Relaxed structures: Pnma SrSnO3(010) on I4/mmm Sr2TiO4(001)

1 cell of SrSnO3(010) on 2 of Sr2TiO4(001), with [100] along [1-10]; the film is strained by −4.0% and −4.0% in the plane and +3.7% along its normal. The learned potential PET-MAD placed the film on the substrate, for up to three pairs of terminations. DFT then relaxed up to 6 Å on each side of the interface, with the rest of the substrate held and the rest of the film rigid, and the same atoms of each slab alone.

The interface (54 O, 10 Sn, 22 Sr and 6 Ti atoms), relaxed in r2SCAN+rVV10:
92
Lattice="3.8813 3.8813 0 -3.8813 3.8813 0 0 0 51.2" pbc="T T F"
O -0.007 3.88 6.892
O 3.875 3.88 6.892
Sr -1.936 1.946 7.058
Sr 1.946 1.946 7.058
Ti 0.002 0.004 8.832
O -0.003 1.942 8.844
O -1.944 3.883 8.845
Ti 0.002 3.885 8.832
O 1.937 3.882 8.845
O -0.003 5.823 8.844
Sr -1.939 1.944 10.69
Sr 1.942 1.944 10.69
O -0.005 3.882 10.845
O 3.876 3.882 10.845
O -1.941 1.941 13.158
O 1.941 1.941 13.158
Sr 0 0 13.316
Sr 0 3.881 13.316
Ti -1.941 1.941 15.147
O 0 1.941 15.147
Ti 1.941 1.941 15.147
O -1.941 3.881 15.147
O 1.941 3.881 15.147
O 0 5.822 15.147
Sr 0 0 16.978
Sr 0 3.881 16.978
O -1.941 1.941 17.137
O 1.941 1.941 17.137
O -0.037 3.908 19.44
O 0.03 7.721 19.44
Sr -1.946 1.954 19.616
Sr -1.925 5.815 19.616
Ti 0.003 0.011 21.395
O 0.031 1.935 21.363
Ti 0.013 3.883 21.395
O 1.94 3.908 21.363
O -1.942 3.853 21.464
O -0.024 5.817 21.464
Sr -1.916 1.956 23.346
Sr 1.959 1.96 23.346
O 0.063 3.78 23.38
O 3.785 3.942 23.38
O -1.956 4.341 25.334
O 0.464 5.802 25.332
Sn -0.023 3.868 25.471
Sn -0.01 7.736 25.471
O -0.476 1.921 25.587
O 1.925 3.401 25.586
Sr 1.841 1.858 27.556
O -3.733 3.741 27.567
O -0.132 4.028 27.566
Sr 1.862 5.718 27.555
O -0.448 1.929 29.46
O 1.936 3.428 29.466
Sn 0 3.863 29.66
Sn 3.869 3.877 29.661
O -1.948 4.294 29.852
O 0.416 5.81 29.859
Sr -1.866 2.053 31.748
O 0.161 3.636 31.747
O 3.65 4.051 31.747
Sr -1.821 5.885 31.747
O -1.948 4.257 33.601
O 0.381 5.808 33.592
Sn -0.007 3.869 33.842
Sn -0.008 7.75 33.842
O -0.392 1.928 34.094
O 1.934 3.479 34.081
Sr 1.804 1.85 35.937
O -3.666 3.686 35.937
O -0.176 4.102 35.937
Sr 1.852 5.681 35.937
O -0.392 1.928 37.782
O 1.934 3.479 37.792
Sn -0.008 3.869 38.032
Sn -0.007 7.749 38.032
O -1.948 4.257 38.271
O 0.38 5.809 38.281
Sr -1.863 2.042 40.113
O 0.142 3.677 40.126
O 3.689 4.024 40.126
Sr -1.83 5.892 40.112
O 0.472 5.815 42.045
O -1.94 4.349 42.051
Sn 0.006 3.869 42.231
Sn 3.876 3.88 42.231
O 1.941 3.382 42.347
O -0.492 1.935 42.355
Sr -1.985 5.717 44.207
Sr 1.839 5.77 44.208
O -3.753 3.791 44.31
O -0.08 4.008 44.309

The strained slab of Pnma SrSnO3(010) alone (30 O, 10 Sn and 10 Sr atoms), relaxed in r2SCAN+rVV10:
50
Lattice="3.8813 3.8813 0 -3.8813 3.8813 0 0 0 33.6" pbc="T T F"
O -1.959 4.33 7.258
O 0.456 5.796 7.253
Sn -0.054 3.895 7.566
Sn 0.021 7.701 7.566
O -0.301 1.924 7.749
O 1.931 3.572 7.748
Sr 1.792 1.868 9.565
O -3.674 3.679 9.615
O -0.191 4.086 9.615
Sr 1.875 5.667 9.563
O -0.422 1.926 11.457
O 1.933 3.451 11.464
Sn -0.008 3.867 11.702
Sn -0.007 7.748 11.703
O -1.949 4.287 11.921
O 0.411 5.807 11.929
Sr -1.864 2.054 13.787
O 0.163 3.636 13.787
O 3.652 4.051 13.787
Sr -1.819 5.886 13.787
O -1.946 4.257 15.641
O 0.383 5.809 15.632
Sn -0.005 3.869 15.882
Sn -0.006 7.75 15.882
O -0.39 1.929 16.133
O 1.936 3.48 16.121
Sr 1.806 1.85 17.977
O -3.664 3.687 17.976
O -0.174 4.102 17.976
Sr 1.854 5.682 17.977
O -0.39 1.929 19.822
O 1.936 3.48 19.832
Sn -0.005 3.869 20.071
Sn -0.005 7.75 20.071
O -1.946 4.258 20.31
O 0.382 5.809 20.321
Sr -1.861 2.042 22.153
O 0.144 3.678 22.166
O 3.691 4.025 22.165
Sr -1.828 5.893 22.151
O -1.938 4.35 24.091
O 0.474 5.816 24.085
Sn 0.008 3.869 24.27
Sn 3.878 3.881 24.271
O -0.49 1.936 24.395
O 1.943 3.383 24.386
Sr -1.983 5.718 26.246
Sr 1.841 5.771 26.247
O -0.078 4.009 26.348
O -3.752 3.792 26.35

The interface (54 O, 10 Sn, 22 Sr and 6 Ti atoms), relaxed in r2SCAN+rVV10:
92
Lattice="3.8813 3.8813 0 -3.8813 3.8813 0 0 0 51.2" pbc="T T F"
O -0.007 3.88 6.611
O 3.875 3.88 6.611
Sr -1.936 1.946 6.777
Sr 1.946 1.946 6.777
Ti 0.002 0.004 8.551
O -0.003 1.942 8.563
O -1.944 3.883 8.565
Ti 0.002 3.885 8.551
O 1.937 3.882 8.565
O -0.003 5.823 8.563
Sr -1.939 1.944 10.409
Sr 1.942 1.944 10.409
O -0.005 3.882 10.564
O 3.876 3.882 10.564
O -1.941 1.941 12.877
O 1.941 1.941 12.877
Sr 0 0 13.036
Sr 0 3.881 13.036
Ti -1.941 1.941 14.867
O 0 1.941 14.867
Ti 1.941 1.941 14.867
O -1.941 3.881 14.867
O 1.941 3.881 14.867
O 0 5.822 14.867
Sr 0 0 16.698
Sr 0 3.881 16.698
O -1.941 1.941 16.856
O 1.941 1.941 16.856
O -3.865 3.874 19.163
O -0.006 3.889 19.163
Sr -1.944 1.945 19.325
Sr -1.938 5.818 19.325
O 0.007 1.94 21.139
Ti 0.001 3.879 21.147
O 1.946 3.884 21.135
Ti 3.878 3.883 21.147
O -1.936 3.876 21.165
O 0 5.821 21.162
Sr -1.94 5.819 22.981
Sr 1.938 5.82 22.98
O -0.015 0.021 23.129
O 0.031 3.865 23.129
O -1.979 2.057 25.46
O -1.823 5.775 25.46
Sr -0.041 3.867 25.589
Sr -0.01 7.719 25.59
O 0.034 1.519 27.461
O 1.524 3.91 27.455
Sn -1.9 1.961 27.57
Sn 1.966 1.976 27.57
O -1.479 3.909 27.741
O 0.033 6.279 27.735
O -1.769 1.775 29.674
O 1.786 2.113 29.674
Sr -3.745 3.976 29.677
Sr 0.102 4.01 29.676
O -1.529 3.899 31.516
O 0.024 6.229 31.525
Sn -1.917 1.959 31.766
Sn -1.917 5.84 31.766
O 0.024 1.57 32.005
O 1.58 3.9 32.018
O -2.086 2.192 33.861
Sr -0.058 3.772 33.861
Sr 3.776 3.821 33.861
O -1.694 5.658 33.861
O 0.024 1.57 35.716
O 1.58 3.9 35.706
Sn -1.917 1.959 35.955
Sn -1.917 5.84 35.955
O -1.53 3.899 36.205
O 0.024 6.229 36.194
O 1.74 2.141 38.05
Sr -3.731 3.976 38.05
Sr 0.105 4.025 38.051
O 2.133 5.608 38.05
O -1.529 3.899 39.895
O 0.024 6.229 39.904
Sn -1.917 1.956 40.134
Sn -1.919 5.838 40.134
O 0.02 1.542 40.373
O 1.55 3.895 40.383
O -2.099 2.18 42.223
O -1.702 5.651 42.222
Sr -0.04 3.756 42.273
Sr 3.762 3.836 42.27
O 0.02 1.633 44.093
O 1.642 3.895 44.093
Sn -1.963 1.984 44.281
Sn -1.891 5.792 44.28
O -1.435 3.886 44.586
O 0.012 6.322 44.578

The strained slab of Pnma SrSnO3(010) alone (30 O, 10 Sn and 10 Sr atoms), relaxed in r2SCAN+rVV10:
50
Lattice="3.8813 3.8813 0 -3.8813 3.8813 0 0 0 33.6" pbc="T T F"
O -1.986 2.102 7.251
O -1.778 5.765 7.25
Sr -0.069 3.862 7.353
Sr -0.012 7.69 7.354
O 0.035 1.475 9.214
O 1.482 3.91 9.205
Sn -1.902 1.962 9.33
Sn 1.968 1.974 9.329
O -1.435 3.908 9.516
O 0.033 6.323 9.509
O -1.765 1.77 11.434
O 1.781 2.118 11.434
Sr -3.737 3.985 11.449
Sr 0.111 4.017 11.447
O -1.526 3.901 13.279
O 0.026 6.231 13.288
Sn -1.914 1.961 13.529
Sn -1.915 5.842 13.529
O 0.027 1.572 13.768
O 1.583 3.902 13.781
O -2.083 2.195 15.624
Sr -0.055 3.774 15.624
Sr 3.778 3.824 15.624
O -1.692 5.66 15.624
O 0.026 1.572 17.479
O 1.582 3.902 17.469
Sn -1.914 1.962 17.718
Sn -1.914 5.842 17.718
O -1.527 3.901 17.968
O 0.026 6.231 17.958
O 1.743 2.143 19.814
Sr -3.728 3.978 19.813
Sr 0.108 4.027 19.814
O 2.136 5.61 19.813
O -1.526 3.901 21.659
O 0.026 6.231 21.668
Sn -1.915 1.958 21.897
Sn -1.917 5.84 21.897
O 0.023 1.544 22.136
O 1.552 3.897 22.147
O -2.096 2.182 23.986
Sr -0.038 3.758 24.036
Sr 3.764 3.838 24.033
O -1.699 5.653 23.985
O 0.022 1.635 25.856
O 1.644 3.897 25.856
Sn -1.96 1.986 26.044
Sn -1.889 5.794 26.044
O -1.432 3.888 26.349
O 0.014 6.324 26.341
